Relaxed structures: I4mm Pb2ZrTiO6(110) [perovskite (100)] on P-421m BaTe3(001)

2 cells of Pb2ZrTiO6(110) on 1 of BaTe3(001), with [001] along [100]; the film is strained by −0.8% and −3.8% in the plane and +2.6% along its normal. The learned potential PET-MAD placed the film on the substrate, for up to three pairs of terminations. DFT then relaxed up to 6 Å on each side of the interface, with the rest of the substrate held and the rest of the film rigid, and the same atoms of each slab alone.

The interface (10 Ba, 60 O, 20 Pb, 30 Te, 10 Ti and 10 Zr atoms), relaxed in r2SCAN+rVV10:
140
Lattice="7.9709 0 0 0 7.9709 0 0 0 57.6" pbc="T T F"
Te 6.367 2.402 7.144
Te 1.576 5.581 7.145
Te 7.957 3.99 8.794
Ba 7.967 0.017 9.229
Ba 3.975 4.002 9.23
Te 3.991 0.011 10
Te 2.314 1.675 11.493
Te 6.323 2.346 11.536
Te 1.638 5.632 11.534
Te 5.655 6.306 11.491
Te 0 3.985 13.159
Ba 0 0 13.696
Ba 3.985 3.985 13.696
Te 3.985 0 14.234
Te 2.385 1.601 15.894
Te 6.37 2.385 15.926
Te 1.601 5.586 15.926
Te 5.586 6.37 15.894
Te 0 3.985 17.585
Ba 0 0 18.123
Ba 3.985 3.985 18.123
Te 3.985 0 18.66
Te 2.385 1.601 20.32
Te 5.586 6.37 20.32
Te 6.37 2.385 20.352
Te 1.601 5.586 20.352
Te 0 3.985 22.012
Ba 0 0 22.549
Ba 3.985 3.985 22.549
Te 3.985 0 23.086
Te 2.356 1.601 24.707
Te 5.58 6.338 24.709
Te 6.317 2.34 24.838
Te 1.645 5.617 24.798
Te 0.009 3.99 26.332
Ba 7.912 7.888 27.017
Ba 3.912 3.915 27.083
Te 3.965 7.967 27.587
Te 2.167 1.614 28.982
Te 5.619 6.203 28.983
O 6.188 4.014 31.701
O 2.155 4.234 31.705
O 0.119 2.013 32.026
O 4.253 2.058 32.021
O 0.252 6.229 31.998
Zr 2.207 2.248 32.106
Zr 6.177 6.013 32.122
O 2.209 0.072 32.242
O 6.133 0.172 32.214
Ti 6.165 2.235 32.212
Ti 2.163 6.014 32.246
O 4.09 6.137 32.219
Pb 0.209 0.161 33.605
Pb 4.183 0.153 33.646
O 6.14 2.337 34.035
O 2.165 2.285 34.109
O 2.065 5.879 34.066
O 6.207 5.889 34.13
Pb 0.232 4.094 34.331
Pb 4.22 4.209 34.342
O 4.212 6.191 36.042
Ti 2.236 2.131 36.143
O 0.214 2.375 36.116
Ti 6.204 6.14 36.149
O 6.311 0.016 36.194
O 1.885 0.202 36.165
O 4.076 1.913 36.162
Zr 6.198 2.081 36.155
O 2.338 4.049 36.204
O 5.85 4.127 36.197
O 0.092 5.767 36.175
Zr 2.207 6.186 36.169
O 2.03 2.048 38.135
O 6.016 6.033 38.135
Pb 0.433 0.256 38.156
Pb 4.415 0.264 38.24
O 6.014 2.052 38.237
Pb 0.429 4.25 38.24
Pb 4.419 4.241 38.156
O 2.029 6.038 38.237
O 2.013 0.029 40.246
O 5.979 0.155 40.245
O 0.05 2.014 40.247
O 4.174 2.001 40.243
O 5.998 4.015 40.246
O 1.994 4.14 40.245
O 0.188 5.987 40.243
O 4.036 6 40.247
Zr 2.219 2.137 40.255
Ti 6.207 2.156 40.258
Ti 2.222 6.141 40.258
Zr 6.204 6.122 40.255
Pb 4.419 0.256 42.28
O 6.016 2.048 42.259
Pb 0.433 4.241 42.28
O 2.03 6.033 42.259
Pb 0.429 0.264 42.364
O 2.029 2.052 42.362
Pb 4.415 4.25 42.364
O 6.014 6.038 42.362
O 5.998 0.029 44.37
O 1.994 0.155 44.369
O 0.188 2.001 44.367
O 4.036 2.014 44.371
Zr 6.204 2.137 44.38
Ti 2.222 2.156 44.382
O 2.013 4.015 44.37
O 5.979 4.14 44.369
O 0.05 6 44.371
O 4.174 5.987 44.367
Zr 2.219 6.122 44.38
Ti 6.207 6.141 44.382
Pb 0.364 0.226 46.344
Pb 4.35 4.211 46.344
Pb 4.258 0.325 46.392
O 2.088 2.01 46.376
Pb 0.272 4.311 46.392
O 6.073 5.995 46.376
O 5.983 2.061 46.483
O 1.998 6.046 46.483
O 1.588 0.061 48.394
O 4.139 1.589 48.426
O 5.573 4.047 48.394
O 0.153 5.574 48.426
Zr 2.166 2.193 48.488
Ti 6.183 2.174 48.535
Ti 2.197 6.159 48.535
Zr 6.151 6.178 48.488
O 6.457 0.199 48.618
O 0.05 2.504 48.587
O 2.472 4.185 48.618
O 4.035 6.49 48.587
O 5.807 2.283 50.378
O 1.821 6.268 50.378
Pb 0.5 0.218 50.478
Pb 4.27 0.475 50.463
O 2.281 1.698 50.489
Pb 4.486 4.203 50.478
Pb 0.285 4.46 50.463
O 6.267 5.683 50.489

The strained slab of I4mm Pb2ZrTiO6(110) [perovskite (100)] alone (60 O, 20 Pb, 10 Ti and 10 Zr atoms), relaxed in r2SCAN+rVV10:
100
Lattice="7.9709 0 0 0 7.9709 0 0 0 32" pbc="T T F"
O 6.143 3.989 6.626
O 2.137 4.206 6.635
O 0.09 2.007 6.935
O 4.217 2.014 6.896
O 0.231 6.187 6.908
Zr 2.168 2.223 7.007
Zr 6.155 5.975 7.016
O 4.077 6.148 6.983
O 2.163 0.07 7.066
O 6.127 0.138 7.072
Ti 6.136 2.209 7.084
Ti 2.15 5.991 7.096
Pb 0.179 0.127 8.465
Pb 4.158 0.125 8.474
O 6.103 2.295 8.914
O 2.098 5.893 8.928
O 2.156 2.267 8.986
O 6.16 5.878 9.001
Pb 0.225 4.081 9.2
Pb 4.198 4.165 9.223
O 4.059 1.908 11.04
Ti 2.22 2.111 11.028
Zr 6.186 2.063 11.024
O 0.201 2.358 10.989
O 0.075 5.76 11.036
Ti 6.183 6.125 11.032
Zr 2.196 6.173 11.035
O 4.198 6.172 10.951
O 6.29 0 11.079
O 1.873 0.19 11.053
O 2.315 4.036 11.066
O 5.839 4.11 11.069
Pb 0.421 0.242 13.031
O 2.018 2.034 13.009
Pb 4.406 4.228 13.031
O 6.003 6.02 13.009
Pb 4.402 0.25 13.114
O 6.002 2.038 13.112
Pb 0.417 4.236 13.114
O 2.016 6.024 13.112
O 2 0.016 15.121
O 5.967 0.141 15.119
O 0.038 2 15.121
O 4.161 1.987 15.118
Zr 2.206 2.123 15.13
Ti 6.195 2.142 15.133
O 5.986 4.001 15.121
O 1.982 4.126 15.119
O 0.176 5.973 15.118
O 4.023 5.986 15.121
Ti 2.21 6.127 15.133
Zr 6.192 6.109 15.13
O 6.003 2.034 17.134
O 2.018 6.02 17.134
Pb 4.406 0.242 17.155
Pb 0.417 0.25 17.239
O 2.016 2.038 17.236
Pb 0.421 4.228 17.155
Pb 4.402 4.236 17.239
O 6.002 6.024 17.236
O 5.986 0.016 19.245
O 1.982 0.141 19.244
O 0.176 1.987 19.242
O 4.023 2 19.246
O 2 4.001 19.245
O 5.967 4.126 19.244
O 0.038 5.986 19.246
O 4.161 5.973 19.242
Ti 2.21 2.142 19.257
Zr 6.192 2.123 19.255
Zr 2.206 6.109 19.255
Ti 6.195 6.127 19.257
Pb 0.352 0.212 21.219
Pb 4.337 4.197 21.219
Pb 4.245 0.312 21.267
O 2.075 1.996 21.251
Pb 0.26 4.297 21.267
O 6.061 5.981 21.251
O 5.971 2.047 21.358
O 1.986 6.032 21.358
O 1.575 0.048 23.269
O 4.127 1.575 23.301
O 5.561 4.033 23.269
O 0.141 5.56 23.301
Zr 2.153 2.179 23.363
Ti 6.17 2.16 23.41
Ti 2.185 6.146 23.41
Zr 6.139 6.165 23.363
O 6.445 0.186 23.493
O 0.038 2.49 23.462
O 2.459 4.171 23.493
O 4.023 6.476 23.462
Pb 4.258 0.461 25.337
O 5.794 2.269 25.253
Pb 0.272 4.447 25.337
O 1.809 6.254 25.253
Pb 0.488 0.204 25.352
O 2.269 1.684 25.364
Pb 4.473 4.189 25.352
O 6.254 5.67 25.364

The interface (10 Ba, 60 O, 20 Pb, 30 Te, 10 Ti and 10 Zr atoms), relaxed in r2SCAN+rVV10:
140
Lattice="7.9709 0 0 0 7.9709 0 0 0 57.6" pbc="T T F"
Te 6.367 2.402 7.123
Te 1.576 5.581 7.124
Te 7.957 3.99 8.774
Ba 7.967 0.017 9.208
Ba 3.975 4.002 9.209
Te 3.991 0.011 9.979
Te 2.314 1.675 11.472
Te 6.323 2.346 11.515
Te 1.638 5.632 11.513
Te 5.655 6.306 11.47
Te 0 3.985 13.138
Ba 0 0 13.676
Ba 3.985 3.985 13.676
Te 3.985 0 14.213
Te 2.385 1.601 15.873
Te 6.37 2.385 15.905
Te 1.601 5.586 15.905
Te 5.586 6.37 15.873
Te 0 3.985 17.565
Ba 0 0 18.102
Ba 3.985 3.985 18.102
Te 3.985 0 18.639
Te 2.385 1.601 20.299
Te 6.37 2.385 20.331
Te 1.601 5.586 20.331
Te 5.586 6.37 20.299
Te 0 3.985 21.991
Ba 0 0 22.528
Ba 3.985 3.985 22.528
Te 3.985 0 23.066
Te 2.354 1.624 24.677
Te 5.599 6.35 24.692
Te 6.33 2.34 24.824
Te 1.646 5.623 24.814
Te 0.011 3.979 26.335
Ba 3.948 3.926 27.078
Ba 0.03 7.97 27.071
Te 3.96 0.019 27.374
Te 5.537 6.384 29.036
Te 2.433 1.502 29.183
O 6.053 1.27 32.016
O 2.065 5.261 32.02
Pb 4.282 7.754 31.999
Pb 0.061 0.03 32.066
O 1.565 1.878 32.135
Pb 0.256 3.802 32.063
Pb 4.05 4.023 32.065
O 5.623 5.825 32.163
O 3.817 2.11 33.911
O 6.28 3.758 33.903
O 7.823 6.082 33.942
O 2.256 7.765 33.909
Ti 1.973 1.754 33.993
Zr 5.933 1.765 34.025
Ti 5.971 5.742 34.005
Zr 1.966 5.764 34.028
O 7.912 1.19 34.091
O 1.388 3.639 34.117
O 3.939 5.171 34.09
O 5.401 7.61 34.14
O 1.798 1.647 36.016
O 5.778 5.611 36.031
O 5.841 1.605 36.132
Pb 4.03 3.861 36.122
O 1.871 5.586 36.132
Pb 0.048 7.848 36.105
Pb 0.123 3.793 36.153
Pb 4.117 7.774 36.164
O 3.948 1.581 38.123
O 7.796 1.593 38.126
Zr 1.993 1.716 38.135
Ti 5.982 1.735 38.137
O 5.772 3.594 38.126
O 1.768 3.719 38.124
O 3.81 5.579 38.126
O 7.934 5.566 38.123
Ti 1.996 5.72 38.137
Zr 5.979 5.702 38.135
O 1.787 7.58 38.126
O 5.754 7.705 38.124
O 5.79 1.627 40.139
O 1.804 5.613 40.139
O 1.803 1.632 40.241
Pb 0.208 3.821 40.16
Pb 4.189 3.829 40.244
O 5.788 5.617 40.241
Pb 0.204 7.814 40.244
Pb 4.193 7.806 40.16
O 7.934 1.581 42.247
O 5.754 3.719 42.248
O 3.948 5.566 42.247
O 1.768 7.705 42.248
O 3.81 1.593 42.251
Ti 1.996 1.735 42.262
Zr 5.979 1.716 42.259
O 1.787 3.594 42.25
O 7.796 5.579 42.251
Zr 1.993 5.702 42.259
Ti 5.982 5.72 42.262
O 5.772 7.58 42.25
O 1.804 1.627 44.263
Pb 4.193 3.821 44.284
O 5.79 5.613 44.263
Pb 0.208 7.806 44.284
O 5.788 1.632 44.366
Pb 0.204 3.829 44.368
O 1.803 5.617 44.366
Pb 4.189 7.814 44.368
Zr 1.991 1.727 46.331
Ti 5.992 1.746 46.338
O 5.61 3.605 46.324
O 2.073 3.742 46.332
Ti 2.007 5.731 46.338
Zr 5.977 5.712 46.331
O 1.625 7.59 46.324
O 6.059 7.727 46.332
O 3.968 1.367 46.399
O 7.822 1.907 46.36
O 7.954 5.353 46.399
O 3.836 5.892 46.36
O 1.907 1.649 48.434
O 5.88 1.665 48.386
Pb 0.085 3.836 48.442
O 5.893 5.635 48.434
O 1.895 5.65 48.386
Pb 4.07 7.822 48.442
Pb 4.043 3.755 48.676
Pb 0.057 7.74 48.676
Ti 1.977 1.73 50.259
Ti 5.963 5.715 50.259
O 3.87 1.689 50.413
Zr 5.982 1.728 50.369
O 1.931 3.612 50.424
O 5.908 3.755 50.437
Zr 1.997 5.714 50.369
O 7.855 5.675 50.413
O 5.916 7.597 50.424
O 1.923 7.741 50.437
O 0.033 1.641 50.455
O 4.018 5.627 50.455

The strained slab of I4mm Pb2ZrTiO6(110) [perovskite (100)] alone (60 O, 20 Pb, 10 Ti and 10 Zr atoms), relaxed in r2SCAN+rVV10:
100
Lattice="7.9709 0 0 0 7.9709 0 0 0 32" pbc="T T F"
Pb 0.061 0.024 6.825
O 6.048 1.256 6.79
Pb 0.281 3.768 6.8
Pb 4.048 4.01 6.824
O 2.063 5.242 6.79
Pb 4.266 7.754 6.8
O 1.598 1.848 6.9
O 5.582 5.833 6.9
Ti 1.974 1.742 8.744
O 3.821 2.092 8.684
O 6.258 3.757 8.659
Ti 5.96 5.727 8.744
O 7.807 6.077 8.683
O 2.273 7.743 8.659
O 7.913 1.171 8.849
Zr 5.937 1.761 8.788
O 3.928 5.156 8.849
Zr 1.952 5.746 8.788
O 1.383 3.619 8.883
O 5.369 7.605 8.883
O 1.788 1.629 10.784
O 5.774 5.614 10.784
O 5.858 1.581 10.894
Pb 0.133 3.772 10.924
Pb 4.031 3.861 10.876
O 1.872 5.566 10.894
Pb 0.045 7.846 10.876
Pb 4.118 7.758 10.924
O 3.954 1.568 12.885
O 7.801 1.581 12.889
Zr 1.999 1.703 12.898
Ti 5.987 1.722 12.9
O 5.778 3.581 12.888
O 1.774 3.707 12.887
O 3.816 5.566 12.889
O 7.939 5.553 12.885
Ti 2.002 5.707 12.9
Zr 5.984 5.689 12.898
O 1.793 7.567 12.888
O 5.759 7.692 12.887
O 5.796 1.614 14.901
Pb 0.213 3.808 14.922
O 1.81 5.6 14.901
Pb 4.199 7.793 14.922
O 1.808 1.619 15.004
Pb 4.195 3.816 15.006
O 5.794 5.604 15.004
Pb 0.209 7.801 15.006
O 3.816 1.581 17.013
O 7.939 1.568 17.01
Ti 2.002 1.722 17.024
Zr 5.984 1.703 17.022
O 1.793 3.581 17.012
O 5.759 3.707 17.011
O 3.954 5.553 17.01
O 7.801 5.566 17.013
Zr 1.999 5.689 17.022
Ti 5.987 5.707 17.024
O 5.778 7.567 17.012
O 1.774 7.692 17.011
O 1.81 1.614 19.025
Pb 4.199 3.808 19.046
O 5.796 5.6 19.025
Pb 0.213 7.793 19.046
O 5.794 1.619 19.128
Pb 0.209 3.816 19.13
O 1.808 5.604 19.128
Pb 4.195 7.801 19.13
Zr 1.997 1.714 21.093
Ti 5.998 1.733 21.101
O 7.827 1.894 21.122
O 5.616 3.592 21.086
O 2.079 3.729 21.095
Ti 2.012 5.718 21.101
Zr 5.982 5.699 21.093
O 3.842 5.88 21.122
O 1.631 7.578 21.086
O 6.064 7.714 21.095
O 3.974 1.355 21.161
O 7.959 5.34 21.161
O 5.886 1.652 23.148
O 1.901 5.637 23.148
O 1.913 1.637 23.196
Pb 0.091 3.823 23.205
O 5.899 5.622 23.196
Pb 4.076 7.809 23.205
Pb 4.048 3.742 23.438
Pb 0.063 7.727 23.438
Ti 1.983 1.717 25.021
Ti 5.968 5.702 25.021
Zr 5.988 1.716 25.131
Zr 2.002 5.701 25.131
O 0.038 1.629 25.218
O 3.875 1.677 25.175
O 1.936 3.599 25.187
O 5.914 3.743 25.199
O 4.024 5.614 25.218
O 7.861 5.662 25.175
O 5.922 7.585 25.187
O 1.928 7.728 25.199
